Relaxed structures: amorphous Al0.7La0.3O0.91N0.39 on GaN

The learned potential PET-MAD made the insulator by melting and quenching. DFT then relaxed each cell, the stacks only partly.

A periodic stack with two interfaces, and hydrogen caps where the channel is cut (Al37Ga120H18La16N143O54), relaxed in r2SCAN:
388
Lattice="9.5674 5.5237 0 -9.5674 5.5237 0 0 0 46.3995" pbc="T T T"
Ga 0.057 0.069 0.005
Ga -6.397 5.468 0.036
Ga -3.235 5.524 0.03
Ga 6.464 5.557 0.038
Ga 4.758 2.781 0.104
Ga 3.203 5.554 0.137
Ga 1.461 8.322 0.15
Ga 4.717 8.311 0.11
N -1.605 4.602 0.511
N -3.209 1.873 0.644
N -0.015 1.937 0.603
N 3.139 1.86 0.554
N 1.571 4.661 0.627
N -4.765 4.601 0.719
N 4.822 4.627 0.667
N -3.249 7.355 0.668
N -0.11 7.355 0.687
N 3.105 7.401 0.662
N -1.549 10.112 0.651
N 1.567 10.139 0.757
Ga -0.001 1.863 2.546
Ga -1.593 4.591 2.537
Ga -3.178 1.848 2.587
Ga 3.168 1.845 2.553
Ga -7.981 4.611 2.645
Ga -4.781 4.607 2.632
Ga 1.581 4.6 2.578
Ga 4.798 4.607 2.622
Ga -3.192 7.364 2.614
Ga -0.022 7.359 2.616
Ga 3.177 7.374 2.626
Ga -1.578 10.121 2.586
N 0 0 3.237
N -4.784 2.762 3.237
N -1.595 2.762 3.237
N 1.595 2.762 3.237
N 4.784 2.762 3.237
N -6.378 5.524 3.237
N -3.189 5.524 3.237
N 0 5.524 3.237
N 3.189 5.524 3.237
N 6.378 5.524 3.237
N -1.595 8.286 3.237
N 1.595 8.286 3.237
Ga 0 0 5.194
Ga -4.784 2.762 5.194
Ga -1.595 2.762 5.194
Ga 1.595 2.762 5.194
Ga 4.784 2.762 5.194
Ga -6.378 5.524 5.194
Ga -3.189 5.524 5.194
Ga 0 5.524 5.194
Ga 3.189 5.524 5.194
Ga 6.378 5.524 5.194
Ga -1.595 8.286 5.194
Ga 1.595 8.286 5.194
N -3.189 1.841 5.835
N 0 1.841 5.835
N 3.189 1.841 5.835
N -7.973 4.603 5.835
N -4.784 4.603 5.835
N -1.595 4.603 5.835
N 1.595 4.603 5.835
N 4.784 4.603 5.835
N 7.973 4.603 5.835
N -3.189 7.365 5.835
N 0 7.365 5.835
N 3.189 7.365 5.835
Ga -3.189 1.841 7.792
Ga 0 1.841 7.792
Ga 3.189 1.841 7.792
Ga -7.973 4.603 7.792
Ga -4.784 4.603 7.792
Ga -1.595 4.603 7.792
Ga 1.595 4.603 7.792
Ga 4.784 4.603 7.792
Ga 7.973 4.603 7.792
Ga -3.189 7.365 7.792
Ga 0 7.365 7.792
Ga 3.189 7.365 7.792
N 0 0 8.432
N -4.784 2.762 8.432
N -1.595 2.762 8.432
N 1.595 2.762 8.432
N 4.784 2.762 8.432
N -6.378 5.524 8.432
N -3.189 5.524 8.432
N 0 5.524 8.432
N 3.189 5.524 8.432
N 6.378 5.524 8.432
N -1.595 8.286 8.432
N 1.595 8.286 8.432
Ga 0 0 10.389
Ga -4.784 2.762 10.389
Ga -1.595 2.762 10.389
Ga 1.595 2.762 10.389
Ga 4.784 2.762 10.389
Ga -6.378 5.524 10.389
Ga -3.189 5.524 10.389
Ga 0 5.524 10.389
Ga 3.189 5.524 10.389
Ga 6.378 5.524 10.389
Ga -1.595 8.286 10.389
Ga 1.595 8.286 10.389
N -3.189 1.841 11.029
N 0 1.841 11.029
N 3.189 1.841 11.029
N -7.973 4.603 11.029
N -4.784 4.603 11.029
N -1.595 4.603 11.029
N 1.595 4.603 11.029
N 4.784 4.603 11.029
N 7.973 4.603 11.029
N -3.189 7.365 11.029
N 0 7.365 11.029
N 3.189 7.365 11.029
H -3.189 1.841 12.049
H 0 1.841 12.049
H 3.189 1.841 12.049
H -7.973 4.603 12.049
H -1.595 4.603 12.049
H 4.784 4.603 12.049
H -3.189 7.365 12.049
H 0 7.365 12.049
H 3.189 7.365 12.049
H -3.189 1.841 16.009
H 0 1.841 16.009
H 3.189 1.841 16.009
H -7.973 4.603 16.009
H -1.595 4.603 16.009
H 4.784 4.603 16.009
H -3.189 7.365 16.009
H 0 7.365 16.009
H 3.189 7.365 16.009
N -3.189 1.841 17.029
N 0 1.841 17.029
N 3.189 1.841 17.029
N -7.973 4.603 17.029
N -4.784 4.603 17.029
N -1.595 4.603 17.029
N 1.595 4.603 17.029
N 4.784 4.603 17.029
N 7.973 4.603 17.029
N -3.189 7.365 17.029
N 0 7.365 17.029
N 3.189 7.365 17.029
Ga 0 0 17.669
Ga -4.784 2.762 17.669
Ga -1.595 2.762 17.669
Ga 1.595 2.762 17.669
Ga 4.784 2.762 17.669
Ga -6.378 5.524 17.669
Ga -3.189 5.524 17.669
Ga 0 5.524 17.669
Ga 3.189 5.524 17.669
Ga 6.378 5.524 17.669
Ga -1.595 8.286 17.669
Ga 1.595 8.286 17.669
N 0 0 19.626
N -4.784 2.762 19.626
N -1.595 2.762 19.626
N 1.595 2.762 19.626
N 4.784 2.762 19.626
N -6.378 5.524 19.626
N -3.189 5.524 19.626
N 0 5.524 19.626
N 3.189 5.524 19.626
N 6.378 5.524 19.626
N -1.595 8.286 19.626
N 1.595 8.286 19.626
Ga -3.189 1.841 20.266
Ga 0 1.841 20.266
Ga 3.189 1.841 20.266
Ga -7.973 4.603 20.266
Ga -4.784 4.603 20.266
Ga -1.595 4.603 20.266
Ga 1.595 4.603 20.266
Ga 4.784 4.603 20.266
Ga 7.973 4.603 20.266
Ga -3.189 7.365 20.266
Ga 0 7.365 20.266
Ga 3.189 7.365 20.266
N -3.189 1.841 22.223
N 0 1.841 22.223
N 3.189 1.841 22.223
N -7.973 4.603 22.223
N -4.784 4.603 22.223
N -1.595 4.603 22.223
N 1.595 4.603 22.223
N 4.784 4.603 22.223
N 7.973 4.603 22.223
N -3.189 7.365 22.223
N 0 7.365 22.223
N 3.189 7.365 22.223
Ga 0 0 22.863
Ga -4.784 2.762 22.863
Ga -1.595 2.762 22.863
Ga 1.595 2.762 22.863
Ga 4.784 2.762 22.863
Ga -6.378 5.524 22.863
Ga -3.189 5.524 22.863
Ga 0 5.524 22.863
Ga 3.189 5.524 22.863
Ga 6.378 5.524 22.863
Ga -1.595 8.286 22.863
Ga 1.595 8.286 22.863
N 0 0 24.82
N -4.784 2.762 24.82
N -1.595 2.762 24.82
N 1.595 2.762 24.82
N 4.784 2.762 24.82
N -6.378 5.524 24.82
N -3.189 5.524 24.82
N 0 5.524 24.82
N 3.189 5.524 24.82
N 6.378 5.524 24.82
N -1.595 8.286 24.82
N 1.595 8.286 24.82
Ga 0.018 1.828 25.399
Ga -1.587 4.607 25.418
Ga 1.602 4.597 25.438
Ga -7.962 4.612 25.491
Ga -4.77 4.6 25.495
Ga 4.785 4.596 25.461
Ga 7.972 4.607 25.478
Ga -6.369 7.368 25.47
Ga -3.193 7.364 25.511
Ga 0.001 7.37 25.489
Ga 3.185 7.366 25.471
Ga 6.36 7.36 25.451
N 0.065 1.771 27.299
N -1.523 4.569 27.326
N 1.627 4.551 27.354
N 4.809 4.584 27.377
N 7.985 4.619 27.441
N -6.346 7.373 27.422
N 3.166 7.374 27.396
N 6.355 7.358 27.396
N -7.91 4.64 27.477
N -4.709 4.608 27.467
N -3.181 7.339 27.502
N 0.006 7.375 27.478
Ga -1.55 2.689 27.827
Ga 1.578 2.719 27.997
Ga 0.072 5.484 27.999
Ga 3.19 5.513 28.028
Ga 6.361 5.536 28.035
Ga 0.016 0.015 28.068
Ga 4.773 2.783 28.146
Ga -3.057 5.462 28.077
Ga -6.276 5.581 28.088
Ga -1.602 8.311 28.131
Ga 1.61 8.308 28.073
Ga 4.78 8.278 28.149
O -1.136 2.565 29.574
O 0.233 5.231 29.826
O 1.632 2.537 29.893
O -2.311 5.313 29.855
N 3.183 5.404 29.88
O 6.069 5.488 29.915
O -0.054 0.053 29.98
O -5.96 5.557 30.014
N 4.478 8.168 29.995
O 1.489 8.713 29.998
N 4.617 2.887 30.094
N -1.689 8.501 30.065
Al -1.022 4.107 30.392
Al 2.914 3.671 30.497
Al -6.335 3.847 30.513
Al 4.618 6.426 30.545
Al 6.236 3.831 30.654
Al -0.123 9.446 30.739
Al 0.17 1.731 30.82
Al -1.951 6.787 30.849
Al -5.137 6.846 31.123
La 1.646 6.235 31.516
O -3.468 6.696 31.659
N -0.625 3.122 31.898
O -0.689 6.643 32.049
O -6.616 4.03 32.204
O 2.34 4.064 32.153
O 4.165 6.391 32.292
O 0.961 0.891 32.355
O 6.321 4.19 32.351
N 0.003 9.428 32.607
O -5.677 7.302 32.759
Al -7.976 4.847 33.003
Al -1.954 3.401 33.08
Al -0.134 7.739 33.32
O -3.527 4.259 33.393
La 4.287 4.249 33.497
La 4.159 8.236 33.739
O -2.688 1.861 33.772
La 0.985 2.66 33.912
O 1.505 7.269 33.878
La 7.836 5.259 33.952
La -3.764 6.491 33.993
N -0.828 4.098 34.469
O -7.299 4.659 34.662
O -1.137 7.352 34.706
O 6.154 3.931 35.082
O 2.843 3.498 35.319
Al -0.842 5.679 35.337
O -0.491 1.154 35.593
La -2.541 3.203 35.803
O -2.468 5.509 36.045
O 4.319 5.992 36.018
O -5.146 3.522 36.075
Al -6.229 4.999 36.107
N -5.174 6.491 36.124
La 1.002 8.319 36.291
Al 5.649 4.905 36.431
Al 3.544 2.45 36.57
O 0.205 5.987 36.723
La 2.256 5.069 37.183
Al -0.972 1.192 37.302
O -7.488 4.644 37.346
La -2.773 7.316 37.346
O -0.92 8.94 37.306
N 6.881 5.818 37.404
O 4.818 3.618 37.456
O -1.274 2.905 37.7
O 2.268 2.611 37.772
La 4.831 7.52 37.931
O 2.568 7.3 38.012
Al 7.923 4.576 38.476
N -0.339 0.4 38.887
Al -8.261 5.024 38.87
O -2.837 5.745 39.065
Al 5.14 3.752 39.241
La -0.916 4.484 39.28
Al 2.436 2.056 39.408
O 1.646 5.155 39.469
N -2.633 8.926 39.544
O -6.975 5.854 39.75
O 4.678 5.339 39.842
O 4.131 2.453 39.871
O 0.843 9.2 39.946
O -5.13 2.961 40.029
La -4.678 5.665 40.439
La 2.184 7.339 40.395
Al -0.64 1.555 40.486
N 1.057 2.533 40.545
N -2.072 2.83 40.767
Al 1.632 4.219 40.977
Al -3.863 2.603 41.231
Al -2.32 8.36 41.253
Al 0.266 9.868 41.517
Al 4.769 5.109 41.59
N 0.26 5.091 41.818
N -0.56 0.419 41.943
O -2.812 6.801 41.966
O -0.662 8.432 42.094
O 6.097 3.945 42.195
N 3.115 4.414 42.167
O -4.172 4.031 42.33
N 5.086 6.766 42.389
O 1.785 9.925 42.388
La 1.87 1.436 42.673
La -1.686 4.425 42.804
O -5.236 6.466 42.798
O 2.051 6.961 42.938
Al 1.324 5.281 43.306
Al -3.65 7.071 43.549
Al 3.649 6.955 43.592
Al -1.054 0.765 43.72
Al -5.003 4.865 43.655
Al -0.379 7.634 43.751
Al 3.415 3.906 43.897
Al 6.517 3.98 43.919
Al 6.153 7.203 43.917
Al 1.557 9.935 44.127
N -1.776 2.5 44.258
N 1.737 3.368 44.333
O -0.02 5.919 44.433
N -2.068 8.041 44.428
O 4.932 3.06 44.474
O -3.53 5.545 44.532
N 6.81 5.595 44.536
N 0.434 0.261 44.579
N -6.392 4.796 44.729
O 3.508 5.533 44.676
O 4.718 7.977 44.653
O 0.828 8.475 44.756
Ga -1.617 2.737 46.2
Ga 1.54 2.846 46.172
Ga -0.014 5.576 46.36
Ga -1.681 8.277 46.353

A periodic stack with two interfaces, and hydrogen caps where the channel is cut (Al37Ga120H18La16N143O54), relaxed in r2SCAN:
388
Lattice="9.5674 5.5237 0 -9.5674 5.5237 0 0 0 47.0943" pbc="T T T"
Ga 3.225 5.513 0.003
Ga -4.818 8.257 0.029
Ga -1.622 2.801 0.12
Ga 0.036 5.528 0.076
Ga 6.389 5.519 0.106
Ga -3.176 5.556 0.089
Ga -1.605 8.302 0.06
N -7.969 4.608 0.531
N -0.014 1.84 0.613
N -4.789 4.625 0.589
N 1.622 4.577 0.645
N -6.409 7.345 0.65
N -0.008 7.395 0.642
N 3.184 7.366 0.642
N -1.588 4.649 0.724
N 4.79 4.583 0.682
N -3.185 7.392 0.671
N 6.349 7.371 0.653
N -1.597 10.108 0.698
Ga -7.967 4.603 2.537
Ga 0.01 1.843 2.575
Ga 3.179 1.837 2.581
Ga -4.793 4.606 2.572
Ga -1.591 4.613 2.639
Ga 1.605 4.592 2.583
Ga 4.779 4.599 2.609
Ga -3.189 7.374 2.616
Ga 0.004 7.372 2.596
Ga 3.186 7.363 2.58
Ga 6.368 7.368 2.606
Ga -1.591 10.124 2.628
N 0 0 3.237
N -4.784 2.762 3.237
N -1.595 2.762 3.237
N 1.595 2.762 3.237
N 4.784 2.762 3.237
N -6.378 5.524 3.237
N -3.189 5.524 3.237
N 0 5.524 3.237
N 3.189 5.524 3.237
N 6.378 5.524 3.237
N -1.595 8.286 3.237
N 1.595 8.286 3.237
Ga 0 0 5.194
Ga -4.784 2.762 5.194
Ga -1.595 2.762 5.194
Ga 1.595 2.762 5.194
Ga 4.784 2.762 5.194
Ga -6.378 5.524 5.194
Ga -3.189 5.524 5.194
Ga 0 5.524 5.194
Ga 3.189 5.524 5.194
Ga 6.378 5.524 5.194
Ga -1.595 8.286 5.194
Ga 1.595 8.286 5.194
N -3.189 1.841 5.835
N 0 1.841 5.835
N 3.189 1.841 5.835
N -7.973 4.603 5.835
N -4.784 4.603 5.835
N -1.595 4.603 5.835
N 1.595 4.603 5.835
N 4.784 4.603 5.835
N 7.973 4.603 5.835
N -3.189 7.365 5.835
N 0 7.365 5.835
N 3.189 7.365 5.835
Ga -3.189 1.841 7.792
Ga 0 1.841 7.792
Ga 3.189 1.841 7.792
Ga -7.973 4.603 7.792
Ga -4.784 4.603 7.792
Ga -1.595 4.603 7.792
Ga 1.595 4.603 7.792
Ga 4.784 4.603 7.792
Ga 7.973 4.603 7.792
Ga -3.189 7.365 7.792
Ga 0 7.365 7.792
Ga 3.189 7.365 7.792
N 0 0 8.432
N -4.784 2.762 8.432
N -1.595 2.762 8.432
N 1.595 2.762 8.432
N 4.784 2.762 8.432
N -6.378 5.524 8.432
N -3.189 5.524 8.432
N 0 5.524 8.432
N 3.189 5.524 8.432
N 6.378 5.524 8.432
N -1.595 8.286 8.432
N 1.595 8.286 8.432
Ga 0 0 10.389
Ga -4.784 2.762 10.389
Ga -1.595 2.762 10.389
Ga 1.595 2.762 10.389
Ga 4.784 2.762 10.389
Ga -6.378 5.524 10.389
Ga -3.189 5.524 10.389
Ga 0 5.524 10.389
Ga 3.189 5.524 10.389
Ga 6.378 5.524 10.389
Ga -1.595 8.286 10.389
Ga 1.595 8.286 10.389
N -3.189 1.841 11.029
N 0 1.841 11.029
N 3.189 1.841 11.029
N -7.973 4.603 11.029
N -4.784 4.603 11.029
N -1.595 4.603 11.029
N 1.595 4.603 11.029
N 4.784 4.603 11.029
N 7.973 4.603 11.029
N -3.189 7.365 11.029
N 0 7.365 11.029
N 3.189 7.365 11.029
H -3.189 1.841 12.049
H 0 1.841 12.049
H 3.189 1.841 12.049
H -7.973 4.603 12.049
H -1.595 4.603 12.049
H 4.784 4.603 12.049
H -3.189 7.365 12.049
H 0 7.365 12.049
H 3.189 7.365 12.049
H -3.189 1.841 16.009
H 0 1.841 16.009
H 3.189 1.841 16.009
H -7.973 4.603 16.009
H -1.595 4.603 16.009
H 4.784 4.603 16.009
H -3.189 7.365 16.009
H 0 7.365 16.009
H 3.189 7.365 16.009
N -3.189 1.841 17.029
N 0 1.841 17.029
N 3.189 1.841 17.029
N -7.973 4.603 17.029
N -4.784 4.603 17.029
N -1.595 4.603 17.029
N 1.595 4.603 17.029
N 4.784 4.603 17.029
N 7.973 4.603 17.029
N -3.189 7.365 17.029
N 0 7.365 17.029
N 3.189 7.365 17.029
Ga 0 0 17.669
Ga -4.784 2.762 17.669
Ga -1.595 2.762 17.669
Ga 1.595 2.762 17.669
Ga 4.784 2.762 17.669
Ga -6.378 5.524 17.669
Ga -3.189 5.524 17.669
Ga 0 5.524 17.669
Ga 3.189 5.524 17.669
Ga 6.378 5.524 17.669
Ga -1.595 8.286 17.669
Ga 1.595 8.286 17.669
N 0 0 19.626
N -4.784 2.762 19.626
N -1.595 2.762 19.626
N 1.595 2.762 19.626
N 4.784 2.762 19.626
N -6.378 5.524 19.626
N -3.189 5.524 19.626
N 0 5.524 19.626
N 3.189 5.524 19.626
N 6.378 5.524 19.626
N -1.595 8.286 19.626
N 1.595 8.286 19.626
Ga -3.189 1.841 20.266
Ga 0 1.841 20.266
Ga 3.189 1.841 20.266
Ga -7.973 4.603 20.266
Ga -4.784 4.603 20.266
Ga -1.595 4.603 20.266
Ga 1.595 4.603 20.266
Ga 4.784 4.603 20.266
Ga 7.973 4.603 20.266
Ga -3.189 7.365 20.266
Ga 0 7.365 20.266
Ga 3.189 7.365 20.266
N -3.189 1.841 22.223
N 0 1.841 22.223
N 3.189 1.841 22.223
N -7.973 4.603 22.223
N -4.784 4.603 22.223
N -1.595 4.603 22.223
N 1.595 4.603 22.223
N 4.784 4.603 22.223
N 7.973 4.603 22.223
N -3.189 7.365 22.223
N 0 7.365 22.223
N 3.189 7.365 22.223
Ga 0 0 22.863
Ga -4.784 2.762 22.863
Ga -1.595 2.762 22.863
Ga 1.595 2.762 22.863
Ga 4.784 2.762 22.863
Ga -6.378 5.524 22.863
Ga -3.189 5.524 22.863
Ga 0 5.524 22.863
Ga 3.189 5.524 22.863
Ga 6.378 5.524 22.863
Ga -1.595 8.286 22.863
Ga 1.595 8.286 22.863
N 0 0 24.82
N -4.784 2.762 24.82
N -1.595 2.762 24.82
N 1.595 2.762 24.82
N 4.784 2.762 24.82
N -6.378 5.524 24.82
N -3.189 5.524 24.82
N 0 5.524 24.82
N 3.189 5.524 24.82
N 6.378 5.524 24.82
N -1.595 8.286 24.82
N 1.595 8.286 24.82
Ga 0.006 1.834 25.428
Ga -4.789 4.604 25.441
Ga -1.601 4.606 25.422
Ga 6.374 7.354 25.444
Ga 1.608 4.625 25.476
Ga 4.765 4.592 25.516
Ga -6.363 7.37 25.476
Ga -3.199 7.374 25.468
Ga 0.006 7.37 25.476
Ga 3.185 7.363 25.491
Ga -1.592 10.126 25.461
Ga 1.598 10.123 25.469
N 0.016 1.827 27.365
N 3.212 1.875 27.418
N -4.786 4.608 27.366
N -1.625 4.584 27.352
N 1.628 4.679 27.423
N 6.384 7.313 27.405
N -3.195 7.372 27.414
N 0.019 7.363 27.445
N -1.582 10.109 27.416
N 1.592 10.117 27.4
N 4.753 4.579 27.496
N 3.203 7.395 27.455
Ga -1.577 2.729 27.904
Ga 1.605 2.795 27.938
Ga -4.765 2.798 28.004
Ga -9.557 5.52 28.041
Ga -3.204 5.534 27.962
Ga -0.029 5.51 28.005
Ga 6.388 5.456 28.017
Ga -6.384 5.542 28.073
Ga -1.579 8.261 28.052
Ga 1.604 8.304 28.1
Ga -4.775 8.252 28.228
Ga 3.208 5.592 28.251
O 1.345 3.087 29.725
O -4.296 2.701 29.847
O -1.523 2.835 29.822
O -0.412 5.318 29.801
O -9.44 5.449 29.872
O -3.392 5.375 29.861
N -6.401 5.561 29.915
O -1.724 8.223 29.879
O 6.312 5.257 29.956
O 1.614 8.446 30.004
N 3.393 5.921 30.179
N -4.607 8.084 30.21
Al -2.946 3.736 30.467
Al -0.084 3.744 30.494
Al -7.905 4.747 30.492
Al -4.884 6.2 30.638
Al 5.126 6.541 30.588
Al -3.056 9.082 30.654
Al 2.136 7.053 31.118
La 2.948 3.591 31.302
La -1.384 6.569 31.638
La -0.993 1.006 31.767
O 0.819 6.104 31.934
O -2.301 4.223 32.014
O 6.098 7.016 31.957
O 0.282 3.111 32.099
O -8.177 5.05 32.196
O -2.365 8.949 32.316
O -4.794 5.683 32.352
N 2.889 7.892 32.58
La -4.336 3.215 33.211
Al 1.852 9.267 33.245
O 3.178 2.221 33.272
O 3.414 4.916 33.255
Al -5.887 6.128 33.642
O 7.945 5.76 33.739
Al -1.454 9.566 33.718
O 0.205 8.823 33.827
Al 3 6.553 33.882
La 0.16 4.461 34.104
O -6.494 4.512 34.348
Al 3.509 3.541 34.386
O -1.272 6.527 34.428
O 1.499 6.458 34.822
O 4.389 7.061 34.84
Al 0.118 7.476 34.98
O 2.026 3.83 35.313
O -3.729 4.103 35.318
O -5.238 6.319 35.313
O -1.95 9.206 35.387
La 6.004 5.685 35.748
N 4.653 3.541 35.817
Al -5.345 4.589 35.844
La -3.194 7.137 35.933
O -0.994 3.819 36.099
O -9.158 5.452 36.284
O 0.089 8.167 36.63
Al -2.708 3.668 36.743
Al -0.759 9.797 36.655
Al 3.09 4.015 36.783
N -3.185 1.96 37.278
La -7.445 6.298 37.273
Al 0.024 3.875 37.542
N -5.831 4.429 37.557
O 1.731 3.28 37.714
O 3.788 5.146 37.904
N -3.026 5.226 37.852
N 7.758 4.89 38.035
O -0.16 5.645 38.043
Al 0.203 7.386 38.193
Al -1.927 1.257 38.42
La 3.99 7.63 38.392
N -0.587 2.628 38.746
O -1.624 7.757 38.699
Al -4.558 4.873 38.924
Al -1.773 5.974 38.882
Al -2.681 9.205 39.088
O 1.469 7.752 39.261
Al 1.148 2.676 39.595
Al 3.807 4.518 39.608
N -7.684 6.509 39.573
O -4.253 3.362 39.862
N 5.438 3.661 40.191
O -4.928 6.007 40.195
O 7.356 6.473 40.186
N 2.192 4.028 40.311
O 3.874 6.186 40.279
O -1.366 5.739 40.54
La -9.504 5.518 40.645
La -1.882 3.322 40.752
Al -6.45 6.28 40.985
La 1.762 6.456 41.297
N 0.342 2.246 41.635
La 5.637 6.018 41.719
O -7.315 4.965 41.869
Al -4.291 8.229 41.936
Al 1.938 3.242 41.959
Al -1.678 6.187 42.226
N 3.416 2.135 42.435
O -2.945 2.226 42.748
N -3.299 6.861 42.695
O -0.231 7.168 42.785
O 3.461 7.468 42.829
O 1.717 4.703 42.932
O 8.687 5.075 42.863
N -1.744 4.516 43.002
N 5.929 4.098 43.167
La -4.193 4.05 43.292
La -0.711 1.979 43.723
La 1.456 10.126 43.901
Al 7.615 4.498 44.195
Al 3.248 1.948 44.373
Al -3.261 7.399 44.425
Al 0.008 7.221 44.524
Al 3.234 7.258 44.545
Al 4.914 4.455 44.671
Al 1.679 4.603 44.658
Al -1.528 4.767 44.75
N 1.679 2.78 45.053
O -6.385 5.773 45.077
N 1.566 8.029 45.091
O -1.603 8.243 45.058
N 3.343 5.457 45.155
N -4.776 8.183 45.23
O 4.496 8.334 45.231
O 9.147 5.378 45.265
N 0.076 5.513 45.26
O -2.952 5.771 45.309
O -1.821 3.179 45.441
O 6.397 5.25 45.372
Ga 1.591 2.731 46.966
Ga -6.369 5.559 46.986
Ga 1.601 8.259 47.002
Ga -4.797 2.772 47.058
Ga 9.509 5.519 47.076
